Relaxed structures: P63/mmc Zr(10-11) on Fd-3m MgAl2O4(110)

5 cells of Zr(10-11) on 2 of MgAl2O4(110), with [1-543] along [1-1-2]; the film is strained by −0.4% and −2.6% in the plane and +1.8% along its normal. The learned potential PET-MAD placed the film on the substrate, for up to three pairs of terminations. DFT then relaxed up to 6 Å on each side of the interface, with the rest of the substrate held and the rest of the film rigid, and the same atoms of each slab alone.

The interface (Al56Mg28O112Zr50), relaxed in r2SCAN+rVV10:
246
Lattice="5.7005 8.0617 0 -5.7005 8.0617 0 0 0 44.8" pbc="T T F"
O -2.004 4.549 6.644
O -2.004 12.611 6.644
O -2.772 9.26 6.849
O 2.929 9.26 6.849
Al -2.694 11.063 6.977
Al 3.006 11.063 6.977
Mg -2.751 5.984 7.843
Mg 2.95 5.984 7.843
O 1.476 2.97 7.907
Mg -0.223 4.125 7.896
O 1.476 11.032 7.907
Mg -0.223 12.187 7.896
O -4.298 7.169 8.052
O 1.402 7.169 8.052
Al -4.129 8.952 8.123
Al 1.571 8.952 8.123
O -1.323 7.204 8.16
O 4.378 7.204 8.16
O -1.491 2.736 8.308
Al -1.535 8.942 8.265
Al 4.166 8.942 8.265
O -1.491 10.797 8.308
O 0.066 0.906 9.184
O 0.067 8.968 9.184
Al 0.058 6.991 9.336
Al 0.058 15.053 9.336
O -2.92 9.212 9.466
O 2.781 9.212 9.466
O -2.838 4.902 9.591
O 2.862 4.902 9.591
O 0.004 5.119 9.564
Al -2.833 11.097 9.611
Al 2.868 11.097 9.611
O 0.004 13.181 9.564
Mg 0.008 1.99 10.848
Mg 0.008 10.051 10.848
O 1.563 3.14 10.905
Al 1.419 5.048 10.872
Al -1.414 5.063 10.885
O -4.442 6.924 10.876
O -1.244 6.942 10.897
O 1.259 6.923 10.876
O 4.456 6.942 10.897
O 1.563 11.202 10.905
Al -1.414 13.125 10.885
Al 1.419 13.11 10.872
O -1.561 3.13 10.957
Mg -2.851 7.974 10.951
Mg 2.849 7.974 10.951
O -1.561 11.191 10.957
O -2.85 4.93 12.159
O 2.85 4.93 12.159
O 0 5.147 12.159
O 0 13.209 12.159
Al 0 7.054 12.313
Al -2.85 11.085 12.313
Al 2.85 11.085 12.313
Al 0 15.116 12.313
O 0 0.899 12.466
O 0 8.961 12.466
O -2.85 9.178 12.466
O 2.85 9.178 12.466
O -1.578 2.915 13.738
O 1.578 2.915 13.738
Mg 0 4.031 13.738
Mg -2.85 6.046 13.738
Mg 2.85 6.046 13.738
O -4.429 7.162 13.738
O -1.272 7.162 13.738
O 1.272 7.162 13.738
O 4.429 7.162 13.738
Al -4.275 9.069 13.738
Al -1.425 9.069 13.738
Al 1.425 9.069 13.738
Al 4.275 9.069 13.738
O -1.578 10.976 13.738
O 1.578 10.976 13.738
Mg 0 12.093 13.738
O 0 0.899 15.01
O 0 8.961 15.01
O -2.85 9.178 15.01
O 2.85 9.178 15.01
Al 0 7.054 15.163
Al -2.85 11.085 15.163
Al 2.85 11.085 15.163
Al 0 15.116 15.163
O -2.85 4.93 15.316
O 2.85 4.93 15.316
O 0 5.147 15.316
O 0 13.209 15.316
Mg 0 2.015 16.588
O -1.578 3.131 16.588
O 1.578 3.131 16.588
Al -1.425 5.039 16.588
Al 1.425 5.039 16.588
O -4.429 6.946 16.588
O -1.272 6.946 16.588
O 1.272 6.946 16.588
O 4.429 6.946 16.588
Mg -2.85 8.062 16.588
Mg 2.85 8.062 16.588
Mg 0 10.077 16.588
O -1.578 11.193 16.588
O 1.578 11.193 16.588
Al -1.425 13.1 16.588
Al 1.425 13.1 16.588
O -2.85 4.93 17.86
O 2.85 4.93 17.86
O 0 5.147 17.86
O 0 13.209 17.86
Al 0 7.054 18.013
Al -2.85 11.085 18.013
Al 2.85 11.085 18.013
Al 0 15.116 18.013
O 0 0.899 18.166
O 0 8.961 18.166
O -2.85 9.178 18.166
O 2.85 9.178 18.166
O -1.578 2.915 19.438
O 1.578 2.915 19.438
Mg 0 4.031 19.438
Mg -2.85 6.046 19.438
Mg 2.85 6.046 19.438
O -4.429 7.162 19.438
O -1.272 7.162 19.438
O 1.272 7.162 19.438
O 4.429 7.162 19.438
Al -4.275 9.069 19.438
Al -1.425 9.069 19.438
Al 1.425 9.069 19.438
Al 4.275 9.069 19.438
O -1.578 10.976 19.438
O 1.578 10.976 19.438
Mg 0 12.093 19.438
O 0 0.899 20.71
O 0 8.961 20.71
O -2.85 9.178 20.71
O 2.85 9.178 20.71
Al 0 7.054 20.863
Al -2.85 11.085 20.863
Al 2.85 11.085 20.863
Al 0 15.116 20.863
O -2.85 4.93 21.017
O 2.85 4.93 21.017
O 0 5.147 21.017
O 0 13.209 21.017
Mg -2.861 8.012 22.229
Mg 0.001 2.036 22.275
O -1.58 3.132 22.259
O 1.588 3.126 22.259
Al -1.414 5.029 22.29
Al 1.43 5.04 22.294
O -4.447 6.929 22.3
O -1.262 6.937 22.307
O 1.269 6.948 22.265
O 4.441 6.934 22.302
Mg 2.87 8.047 22.322
Mg -0.002 10.088 22.286
O -1.566 11.201 22.25
O 1.585 11.189 22.303
Al -1.417 13.109 22.302
Al 1.41 13.111 22.313
O -2.847 4.939 23.558
O 2.855 4.921 23.556
O 0.005 5.115 23.587
Al -2.825 11.095 23.636
O -0.009 13.177 23.644
Al 0.021 7.008 23.723
Al 2.877 11.106 23.672
O -2.779 9.158 23.781
Al -0.052 15.08 23.841
O 0.009 0.954 23.879
O 0.047 8.999 23.904
O 2.92 9.222 23.912
Al -4.197 9.036 24.94
O 1.581 2.872 25.021
O -1.561 2.992 25.042
Mg -2.848 6.229 25.015
O 1.351 7.155 24.961
Al 1.512 9.04 25.02
O -1.582 10.935 25.037
O -4.413 7.27 25.073
O 4.304 7.28 25.108
Al -1.407 9.057 25.094
Mg 2.906 5.995 25.191
O -1.2 7.213 25.158
Al 4.406 9.102 25.172
O 1.628 10.937 25.204
Mg 0.046 4.077 25.332
Mg -0.006 12.071 25.372
O -2.942 9.131 26.381
Al -2.877 11.027 26.396
Al 2.978 11.519 26.396
O -3.106 5.204 26.599
O 2.849 4.735 26.708
O 2.04 8.647 26.776
Zr 0.359 7.306 26.922
Zr -4.625 8.736 28.006
Zr 3.634 7.814 28.083
Zr 1.01 13.852 28.052
Zr -1.698 5.591 28.227
Zr 1.149 10.183 28.161
Zr 1.218 4.79 28.275
Zr -1.604 9.194 28.297
Zr -1.413 12.327 28.423
Zr -1.174 2.609 28.576
Zr -3.482 10.684 30.278
Zr -0.067 7.442 30.351
Zr -3.202 7.453 30.391
Zr 2.287 12.315 30.459
Zr 2.5 5.826 30.564
Zr 2.431 9.167 30.61
Zr -0.233 0.903 30.818
Zr -0.277 4.341 30.932
Zr -0.329 10.679 30.868
Zr -0.231 14.037 30.889
Zr -1.99 5.872 32.962
Zr 3.711 7.485 32.962
Zr -1.99 9.097 32.962
Zr 3.711 10.709 32.962
Zr -1.99 12.322 32.962
Zr 1.069 2.65 33.362
Zr 1.069 5.875 33.362
Zr -4.631 7.487 33.362
Zr 1.069 9.1 33.362
Zr 1.069 12.324 33.362
Zr -0.744 4.257 35.436
Zr -0.744 7.482 35.436
Zr 4.956 9.094 35.436
Zr -0.744 10.707 35.436
Zr -0.744 13.931 35.436
Zr 2.32 4.265 35.933
Zr -3.38 5.877 35.933
Zr 2.32 7.489 35.933
Zr -3.38 9.102 35.933
Zr 2.32 10.714 35.933
Zr 0.359 2.647 37.851
Zr 0.359 5.872 37.851
Zr 0.359 9.096 37.851
Zr 0.359 12.321 37.851
Zr 0.359 15.546 37.851
Zr -2.21 4.266 38.24
Zr 3.491 5.878 38.24
Zr -2.21 7.491 38.24
Zr 3.491 9.103 38.24
Zr -2.21 10.715 38.24

The strained slab of P63/mmc Zr(10-11) alone (Zr50), relaxed in r2SCAN+rVV10:
50
Lattice="5.7005 8.0617 0 -5.7005 8.0617 0 0 0 24" pbc="T T F"
Zr 1.269 4.217 6.875
Zr 1.269 7.442 6.875
Zr -4.431 9.054 6.875
Zr 1.269 10.666 6.875
Zr 1.269 13.891 6.875
Zr -1.321 2.605 7.288
Zr -1.32 5.83 7.288
Zr 4.38 7.442 7.288
Zr -1.321 9.055 7.288
Zr -1.321 12.28 7.288
Zr 2.441 5.829 9.262
Zr -3.26 7.442 9.262
Zr 2.441 9.054 9.262
Zr -3.26 10.666 9.262
Zr 2.441 12.278 9.262
Zr -0.183 0.994 9.694
Zr -0.183 4.218 9.694
Zr -0.183 7.443 9.694
Zr -0.183 10.668 9.694
Zr -0.183 13.893 9.694
Zr -1.964 5.829 11.803
Zr 3.737 7.441 11.803
Zr -1.964 9.054 11.803
Zr 3.737 10.666 11.803
Zr -1.964 12.278 11.803
Zr 1.095 2.607 12.203
Zr 1.095 5.832 12.203
Zr -4.605 7.444 12.203
Zr 1.095 9.056 12.203
Zr 1.095 12.281 12.203
Zr -0.718 4.214 14.277
Zr -0.718 7.439 14.277
Zr 4.982 9.051 14.277
Zr -0.718 10.663 14.277
Zr -0.718 13.888 14.277
Zr 2.346 4.221 14.774
Zr -3.354 5.833 14.774
Zr 2.346 7.446 14.774
Zr -3.354 9.058 14.774
Zr 2.346 10.671 14.774
Zr 0.385 2.603 16.692
Zr 0.385 5.828 16.692
Zr 0.385 9.053 16.692
Zr 0.385 12.277 16.692
Zr 0.385 15.502 16.692
Zr -2.184 4.222 17.081
Zr 3.516 5.835 17.081
Zr -2.184 7.447 17.081
Zr 3.516 9.059 17.081
Zr -2.184 10.672 17.081
